Relaxed structures: amorphous Al43Ge42Si10Ga5 oxide

A learned potential made each cell by melting and quenching, and DFT then relaxed it at 0 K.

A cell of the glass, with its volume free (Al16Ga2Ge15O65Si4), relaxed in r2SCAN+rVV10:
102
Lattice="10.9381 0 0 0 10.9381 0 0 0 10.9381" pbc="T T T"
O 6.741 6.778 0.531
Al 0.575 1.774 0.613
Ga 4.192 4.399 0.578
Ge 7.084 5.194 1.04
O 1.94 2.735 1.156
Al 3.667 7.461 1.24
O 2.436 8.804 1.239
Al 8.781 2.986 1.381
O 8.694 4.725 1.387
O 3.687 5.758 1.609
O 7.936 10.726 1.641
O 10.041 1.83 1.659
O 3.609 0.383 1.765
O 4.477 3.064 1.882
O 0.915 0.36 2.037
Ge 3.122 1.999 2.184
O 7.373 2.447 2.235
Ge 2.322 10.215 2.231
O 6.136 5.048 2.599
O 4.691 7.916 2.608
Ge 7.29 0.561 3.016
Ga 5.917 3.175 3.108
Ge 10.583 1.084 3.279
Ge 5.388 6.549 3.361
O 5.736 1.275 3.574
O 0.213 2.705 3.718
O 2.786 2.001 3.923
O 2.593 9.785 3.87
O 8.762 1.183 3.968
O 6.956 7.015 4.009
O 1.277 7.063 4.133
O 7.104 10.03 4.199
O 9.433 8.213 4.366
O 0.124 10.876 4.479
Si 1.55 2.922 4.584
Ge 7.725 8.452 4.599
O 2.075 4.396 4.66
O 4.392 5.889 4.729
O 5.543 3.38 4.945
Al 2.477 6.027 4.909
Ge 10.823 7.395 5.112
Al 5.206 1.585 5.298
Si 3.298 9.937 5.278
O 4.713 10.716 5.372
Ge 8.445 1.443 5.778
O 3.678 8.468 5.768
O 8.6 3.144 5.918
O 1.18 2.25 6.026
Al 5.196 4.779 5.992
O 10.32 5.992 6.005
O 6.747 1.019 6.088
Al 10.818 10.419 6.131
O 7.007 8.551 6.287
O 0.322 8.682 6.296
O 2.214 10.681 6.308
O 9.178 0.039 6.435
Al 6.188 10.231 6.4
O 4.021 1.968 6.569
O 6.796 5.441 6.58
O 2.434 6.434 6.611
Ge 2.414 1.396 6.895
Al 7.985 4.225 7.144
Si 3.457 7.569 7.112
Al 6.599 7.102 7.376
O 4.35 4.429 7.466
Al 10.835 5.643 7.623
O 4.898 7.128 7.591
O 0.218 10.407 7.975
O 5.573 10.352 7.973
Al 0.783 8.673 8.096
O 9.434 4.641 8.201
O 2.608 8.523 8.151
O 1.162 4.644 8.268
O 10.016 1.764 8.369
O 2.345 2.068 8.503
Ge 3.741 3.183 8.466
O 7.498 3.153 8.451
O 10.859 7.164 8.507
O 7.635 6.962 8.727
Si 10.439 0.375 9.174
Ge 9.401 3.142 9.225
O 4.953 2.189 9.252
Al 5.11 0.263 9.377
O 9.154 10.656 9.839
Al 6.626 2.604 9.913
O 3.104 4.112 10.012
Ge 1.3 4.533 9.982
O 1.047 8.794 9.977
Ge 2.854 8.98 10.024
O 3.595 10.533 9.963
O 0.625 0.679 10.258
Al 0.031 7.331 10.305
Ge 7.758 7.695 10.3
O 6.507 0.857 10.36
O 10.919 3.352 10.438
O 6.917 9.175 10.418
O 3.846 7.627 10.451
O 8.38 2.695 10.625
Al 7.741 10.628 10.839
O 6.039 4.108 10.927
O 0.992 5.979 10.871
O 9.385 7.595 10.907

A cell of the glass, with its volume free (Al16Ga2Ge16O65Si3), relaxed in r2SCAN+rVV10:
102
Lattice="10.8595 0 0 0 10.8595 0 0 0 10.8595" pbc="T T T"
Ge 0.887 4.052 0.001
O 3.698 1.589 0.289
Ge 7.765 2.926 0.273
O 7.336 7.613 0.267
O 2.334 9.675 0.314
O 7.881 4.664 0.543
O 5.934 2.979 0.636
O 0.262 5.57 0.574
O 5.532 5.78 0.755
O 10.794 8.306 0.821
Al 8.766 8.452 0.988
Ge 8.862 0.437 1.102
O 5.992 0.436 1.199
Si 5.012 1.727 1.17
O 0.621 2.965 1.285
Al 7.261 6.114 1.308
Ge 4.429 7.177 1.395
O 2.614 7.294 1.393
O 10.583 0.218 1.477
Ge 1.562 8.718 1.595
O 8.882 6.923 1.95
O 8.399 2.108 1.953
O 5.344 8.544 2.021
O 8.101 9.87 2.085
Ge 0.59 1.529 2.239
Al 6.279 9.957 2.275
O 4.651 2.059 2.738
O 2.177 1.055 2.778
O 4.45 6.293 3.015
O 7.087 5.821 3.138
O 2.657 3.862 3.245
O 9.362 4.602 3.22
O 1.271 9.034 3.239
Si 8.759 6.055 3.34
Al 8.967 2.945 3.508
O 10.541 2.058 3.62
Ge 2.904 2.251 3.888
O 5.841 10.61 3.901
Ge 3.247 5.337 3.979
Al 5.63 1.503 4.097
O 7.106 2.492 4.256
O 1.934 6.381 4.3
Al 5.801 6.093 4.411
Al 2.018 8.095 4.53
O 9.094 7.033 4.563
O 6.178 7.831 4.711
O 3.579 8.889 4.868
Al 5.315 9.316 5.043
O 4.193 1.809 5.115
O 4.548 5.036 5.113
O 10.099 0.149 5.304
O 1.78 2.154 5.332
O 9.319 2.996 5.369
Al 10.847 1.771 5.471
O 7.761 9.376 5.637
Ge 7.832 7.594 5.681
Ge 7.75 2.573 5.943
O 6.973 5.958 5.908
O 1.585 8.241 6.257
Ge 8.83 10.563 6.344
O 7.534 0.958 6.508
Al 3.13 1.582 6.64
Al 3.118 9.381 6.599
O 4.972 9.809 6.689
O 2.418 0.049 6.896
O 6.619 3.467 6.928
O 10.64 1.812 7.237
O 8.713 7.566 7.233
Ga 7.144 5.179 7.579
O 2.889 5.596 7.615
O 0.307 6.266 7.562
Ge 1.872 7.069 7.619
O 4.618 1.416 7.699
O 2.366 2.818 7.887
O 8.914 5.03 7.881
Si 9.625 6.455 7.986
O 3.284 8.199 7.979
O 9.145 10.278 8.054
Al 5.186 10.6 8.24
Ga 5.949 2.428 8.421
Ge 0.753 2.124 8.566
Ge 3.081 4.256 8.688
O 6.519 9.104 8.888
O 6.553 0.663 9.033
O 6.324 6.013 9.034
O 4.748 3.898 9.065
Ge 7.843 10.303 9.196
O 7.144 3.43 9.445
O 0.064 3.511 9.422
O 3.872 10.252 9.382
O 9.651 7.08 9.531
O 1.633 7.525 9.533
O 1.291 0.989 9.738
Al 3.165 8.626 9.734
Al 6.189 7.619 9.78
Al 5.948 4.63 10.247
O 2.517 4.453 10.339
Al 2.78 0.382 10.351
O 4.521 7.75 10.447
O 8.601 1.471 10.505
Ge 0.233 7.009 10.479
O 8.766 9.863 10.652

A cell of the glass, with its volume free (Al16Ga2Ge15O65Si4), relaxed in r2SCAN+rVV10:
102
Lattice="10.5944 0 0 0 10.5944 0 0 0 10.5944" pbc="T T T"
O 10.373 7.211 0.098
O 3.319 4.14 0.49
O 9.685 1.247 0.562
O 5.695 5.499 0.582
Ge 7.36 9.13 0.81
O 3.425 10.048 0.847
O 0.452 3.939 0.997
Ge 6.013 1.589 1.089
Al 7.254 4.665 1.128
O 6.966 0.201 1.419
O 6.826 3.054 1.381
Ge 4.205 5.173 1.521
O 9.134 9.293 1.532
Al 10.324 7.861 1.732
Si 9.666 0.308 1.834
O 6.311 8.34 1.983
O 4.548 1.741 2.095
O 3.836 6.771 2.166
O 1.434 8.113 2.173
Ga 2.335 9.754 2.174
O 7.907 5.673 2.335
O 0.621 0.08 2.41
Ge 0.678 4.045 2.773
O 1.654 5.489 2.862
O 4.575 4.326 2.991
Al 5.142 7.822 3.132
O 9.033 0.903 3.167
O 1.649 2.698 3.248
O 9.855 7.139 3.25
Ge 2.339 7.029 3.383
O 3.557 8.688 3.467
O 2.705 0.328 3.655
Ge 4.763 2.525 3.669
O 9.838 3.932 3.686
Al 1.185 1.145 3.787
Ge 7.576 6.103 3.955
O 5.801 6.363 4.003
O 6.373 2.887 4.261
O 5.034 0.894 4.628
Al 4.629 5.113 4.681
O 7.963 7.767 4.663
Ge 3.951 10.089 4.661
O 5.398 8.83 4.838
Al 9.084 0.637 4.852
O 3.327 6.337 4.851
Ge 10.118 7.729 4.858
O 1.374 7.766 4.865
O 3.882 3.38 5.044
Al 9.092 3.726 5.241
O 7.93 5.023 5.222
O 7.45 10.576 5.234
O 0.278 0.927 5.34
Al 6.66 1.613 5.446
O 9.791 9.41 5.377
O 8.45 2.13 5.622
Ge 6.985 8.925 5.564
O 9.803 6.606 6.137
O 2.998 10.131 6.105
O 5.325 4.838 6.343
Al 2.475 7.169 6.254
O 10.519 4.004 6.469
Al 4.423 3.178 6.754
Ge 0.12 10.238 6.789
O 5.708 1.82 6.992
Si 0.017 5.58 7.097
O 1.547 5.993 7.09
O 2.951 2.341 7.294
O 3.734 7.811 7.269
O 7.14 8.794 7.293
Al 2.771 0.598 7.41
O 0.964 8.836 7.482
Ga 1.056 2.94 7.65
O 7.703 4.065 7.602
Si 6.257 4.836 7.695
O 9.199 10.5 7.733
O 1.02 0.905 7.827
Si 8.264 9.303 8.367
O 5.211 3.754 8.453
O 9.813 5.472 8.502
O 6.434 6.192 8.478
Al 5.977 2.157 8.736
O 9.32 8.057 8.663
O 3.415 10.322 8.794
O 10.127 2.589 8.891
O 1.707 4.141 8.882
Ge 3.551 8.452 8.865
Ge 8.623 3.528 9.06
Ge 0.521 8.397 9.295
O 7.523 2.219 9.455
O 2.125 7.744 9.62
Al 9.006 6.505 9.743
O 7.516 9.79 9.705
Al 0.154 1.064 9.776
O 4.881 8.111 9.896
Al 6.018 6.852 10.02
O 0.445 9.947 10.04
O 5.033 1.464 10.105
Al 3.398 0.703 10.331
O 1.9 1.756 10.293
O 8.341 4.823 10.313
Ge 1.769 3.592 10.5
O 7.616 7.385 10.582

A cell of the glass, with its volume free (Al15GaGe16O64Si4), relaxed in r2SCAN+rVV10:
100
Lattice="11.0239 0 0 0 11.0239 0 0 0 11.0239" pbc="T T T"
O 10.702 5.914 0.411
Ge 2.006 8.448 0.364
O 9.078 8.493 0.404
Ge 10.202 9.803 0.409
Al 5.417 3.293 0.566
Al 1.376 2.405 0.789
O 7.457 0.227 0.943
O 10.81 2.072 1.33
O 7.491 6.614 1.256
Ge 9.42 3.05 1.579
O 5.818 4.622 1.578
O 4.823 7.036 1.633
O 3.006 0.301 1.733
Si 8.576 7.712 1.739
O 5.35 1.98 1.938
Si 10.655 5.733 2.026
Si 6.106 6.127 1.991
O 10.636 10.353 1.958
O 2.429 2.912 2.118
O 2.192 8.419 2.107
Ge 6.928 1.167 2.247
O 8.142 2.375 2.542
O 9.636 4.523 2.452
O 9.877 7.093 2.532
O 1.063 5.328 2.62
O 7.802 8.741 2.725
Al 3.776 1.927 2.792
Al 3.615 7.448 2.77
Ge 2.974 10.146 3.099
Al 2.417 4.419 3.26
O 6.444 6.31 3.614
O 4.093 8.945 3.61
Al 10.815 10.858 3.562
O 6.779 0.12 3.672
O 4.024 3.41 3.846
O 3.264 6.019 3.768
O 0.139 1.499 3.926
O 3.772 0.597 4.024
Ge 7.89 9.821 4.059
O 1.444 10.193 4.132
O 9.477 10.296 4.552
O 1.856 3.555 4.988
Ge 6.369 7.05 5.161
Ge 0.688 2.258 5.341
O 7.462 8.603 5.419
Al 3.423 6.407 5.527
Al 4.625 0.482 5.597
Ge 3.67 3.417 5.587
O 4.81 7.479 5.739
O 1.854 7.045 5.859
Al 1.766 10.406 5.87
O 6.183 0.126 6.165
O 10.347 2.967 6.171
O 7.156 5.911 6.238
O 3.509 10.177 6.244
O 4.234 2.007 6.339
O 3.963 4.929 6.287
O 1.481 1.041 6.407
O 10.018 7.616 6.422
Ge 0.647 7.707 6.889
Al 8.669 8.544 6.861
O 0.988 9.43 7.031
O 8.606 10.262 7.46
Al 6.727 10.582 7.63
Ge 10.272 2.882 7.89
Ge 3.684 9.542 7.911
Ge 7.096 6.062 7.984
O 7.725 7.781 8.171
O 5.429 9.47 8.195
O 2.253 2.751 8.29
O 3.277 7.918 8.326
O 10.869 1.229 8.403
Al 1.671 1.132 8.495
O 8.672 2.23 8.472
O 0.828 7.009 8.503
O 10.705 4.355 8.614
O 7.972 4.771 8.657
Ge 9.046 0.437 8.819
O 2.9 5.332 8.768
O 2.874 10.859 8.751
O 5.682 6.394 8.968
Si 2.335 6.795 9.061
O 7.225 0.272 9.156
Ga 6.102 8.077 9.453
Ge 2.717 3.815 9.578
Al 7.93 3.413 9.703
Al 10.727 4.615 10.334
O 9.683 0.034 10.353
O 1.898 1.195 10.544
O 4.873 0.653 10.591
O 6.695 2.772 10.607
O 3.916 3.413 10.723
O 1.26 3.795 10.686
O 2.327 6.904 10.682
O 0.653 9.244 10.659
Al 6.397 10.824 10.679
Ge 3.283 0.105 10.845
O 6.311 9.109 10.814
O 3.377 9.386 10.845
O 9.293 3.613 10.855

A cell of the glass, with its volume free (Al16Ga2Ge15O63Si3), relaxed in r2SCAN+rVV10:
99
Lattice="10.8825 0 0 0 10.8825 0 0 0 10.8825" pbc="T T T"
O 10.735 0.211 0.033
O 0.677 7.947 0.058
Ge 0.153 4.34 0.213
O 9.831 2.857 0.253
O 5.694 6.796 0.265
O 9.982 5.681 0.393
O 2.412 1.617 0.523
Al 6.529 5.186 0.493
O 3.489 8.607 0.689
O 9.092 8.716 0.727
Ge 7.39 9.531 0.794
O 8.275 0.121 1.201
Ge 6.175 2.219 1.299
O 5.458 3.915 1.27
Ge 4.385 7.325 1.425
Ge 9.931 10.288 1.359
O 3.469 5.858 1.506
O 1.072 3.825 1.608
O 7.679 5.535 1.696
Al 2.123 2.476 1.944
O 5.02 1.07 1.964
Ga 9.242 2.44 1.982
O 6.387 8.975 2.073
Al 4.189 4.541 2.312
O 7.492 2.466 2.419
O 10.296 1.001 2.499
O 0.303 9.518 2.454
Si 8.766 5.615 2.822
O 9.903 6.714 2.817
O 2.215 0.959 3.046
O 3.391 3.162 3.019
O 9.575 4.085 3.056
O 4.755 7.498 3.195
Al 0.7 0.132 3.348
Ge 3.963 0.639 3.3
Al 5.624 9.077 3.64
Ga 10.445 8.194 3.687
O 8.892 9.171 3.716
O 4.083 9.88 3.717
O 4.842 4.948 3.923
O 7.918 5.683 4.237
O 2.392 6.149 4.407
O 6.691 10.689 4.386
Al 4.068 6.436 4.471
O 0.392 2.499 4.599
Al 4.38 3.336 4.677
Ge 10.326 3.933 4.697
O 4.519 1.49 4.77
O 6.296 3.051 4.943
O 0.406 10.668 4.989
Ge 7.922 9.557 5.06
O 10.863 5.444 5.237
O 0.571 7.919 5.151
O 6.536 8.344 5.173
Al 6.234 1.275 5.331
Ge 7.276 4.472 5.295
Si 1.23 6.48 5.447
O 8.841 3.619 5.719
Ge 0.393 1.223 5.902
O 4.434 7.101 6.075
O 3.65 3.776 6.162
O 6.348 5.388 6.422
O 8.836 9.827 6.487
Ge 6.287 7.168 6.605
O 7.004 0.913 6.822
O 9.773 1.52 6.791
O 1.803 1.391 6.862
O 1.815 6.352 6.996
O 8.001 7.395 7.13
O 0.32 3.678 7.252
Ge 8.511 0.38 7.47
Al 9.463 3.459 7.489
Al 3.701 6.825 7.745
Ge 4.288 3.756 7.797
O 5.805 2.957 7.933
O 8.924 5.057 7.878
Ge 1.514 2.692 8.062
O 5.49 7.573 8.206
Si 8.837 6.575 8.268
O 4.082 5.324 8.462
O 3.082 2.838 8.741
Al 1.11 6.234 8.661
O 10.375 7.039 8.746
O 8.627 2.567 8.77
O 8.955 0.051 9.085
O 2.526 7.382 9.059
O 0.566 1.767 9.25
Al 6.936 3.03 9.261
O 1.038 4.727 9.611
O 8.146 7.09 9.695
Al 6.431 7.66 9.716
O 2.194 10.128 9.67
Al 9.732 1.477 9.849
O 6.917 4.627 9.857
O 6.556 9.311 10.204
Al 1.509 0.669 10.347
Ge 2.176 8.564 10.365
O 6.616 1.875 10.568
Al 9.911 7.335 10.663

A cell of the glass, with its volume free (Al16Ga2Ge15O65Si4), relaxed in r2SCAN+rVV10:
102
Lattice="11.1627 0 0 0 11.1627 0 0 0 11.1627" pbc="T T T"
Ge 9.151 10.153 0.295
Al 8.644 6.155 0.367
Al 2.411 0.277 0.469
O 5.414 1.93 0.464
Ge 10.801 4.179 0.487
Si 0.89 8.855 0.563
O 5.133 4.592 0.693
Si 1.862 6.076 0.67
O 5.564 8.842 0.729
Ge 4.062 3.06 0.799
O 7.647 4.774 0.815
O 10.613 9.484 0.879
O 1.213 4.662 1.111
O 0.929 7.343 1.067
O 0.572 0.849 1.205
O 8.529 7.607 1.222
O 2.057 9.816 1.194
O 3.263 6.387 1.342
O 3.145 1.601 1.425
O 8.154 10.201 1.687
O 9.863 3.501 1.827
O 7.524 1.986 2.058
Ge 8.146 3.641 2.139
Al 4.403 5.388 2.147
O 3.593 3.788 2.411
Ge 5.589 9.368 2.362
O 5.672 11.106 2.459
Ge 8.46 8.637 2.599
Si 0.62 1.058 2.846
O 4.006 8.957 3.009
Si 6.543 1.167 3.062
Al 2.833 2.347 3.196
O 1.082 2.537 3.225
O 5.42 5.959 3.342
O 6.84 8.589 3.31
O 2.222 0.427 3.367
O 10.663 0.243 3.599
O 5.35 2.144 3.622
O 9.821 8.592 3.594
Ge 2.675 9.894 3.586
O 7.762 4.293 3.661
O 1.181 9.19 4.137
O 7.46 0.651 4.314
Al 6.524 5.248 4.433
Al 10.638 9.903 4.493
O 3.236 2.673 5.01
Ge 5.029 2.695 5.286
O 7.414 6.503 5.322
O 3.357 9.907 5.366
O 5.67 4.239 5.628
O 2.235 7.44 5.608
Ge 7.783 10.754 5.62
O 6.463 9.449 5.737
O 9.283 10.012 5.671
O 1.247 4.81 5.849
Al 1.833 9.077 5.996
O 0.538 10.286 6.183
O 5.481 1.39 6.302
O 0.517 2.013 6.258
Ga 1.893 3.191 6.275
Ge 6.906 7.736 6.319
Al 4.736 9.398 6.306
Ge 1.762 6.204 6.665
O 5.15 7.698 6.864
Ge 0.57 0.573 7.173
O 7.575 0.173 7.278
O 7.968 7.935 7.696
Al 5.819 0.66 7.835
O 3.161 6.082 7.835
O 2.334 9.066 7.782
O 4.745 10.383 7.757
O 2.279 0.677 7.872
O 0.683 6.927 7.91
O 2.595 3.47 8.038
O 10.514 0.539 8.448
Al 4.606 7.046 8.49
Al 3.139 10.443 8.56
Ga 8.717 0.231 8.844
O 4.654 1.653 8.913
Al 2.838 2.068 9.108
Ge 1.79 7.663 9.076
Al 3.21 4.827 9.203
O 5.78 8.376 9.325
O 6.929 0.742 9.413
O 4.949 5.564 9.398
Ge 7.486 8.059 9.371
O 6.794 3.585 9.645
O 3.513 7.938 9.639
O 8.471 9.471 9.885
Ge 6.024 2.121 10.042
O 2.009 5.988 10.146
O 0.972 8.844 10.089
O 1.715 1.121 10.212
O 7.514 6.477 10.157
O 3.603 10.518 10.301
O 10.882 2.993 10.406
O 3.265 3.397 10.371
Al 6.281 5.009 10.543
Al 4.569 9.039 10.537
O 9.497 0.524 10.67
Al 11.157 1.34 10.719
O 10.169 5.651 10.995
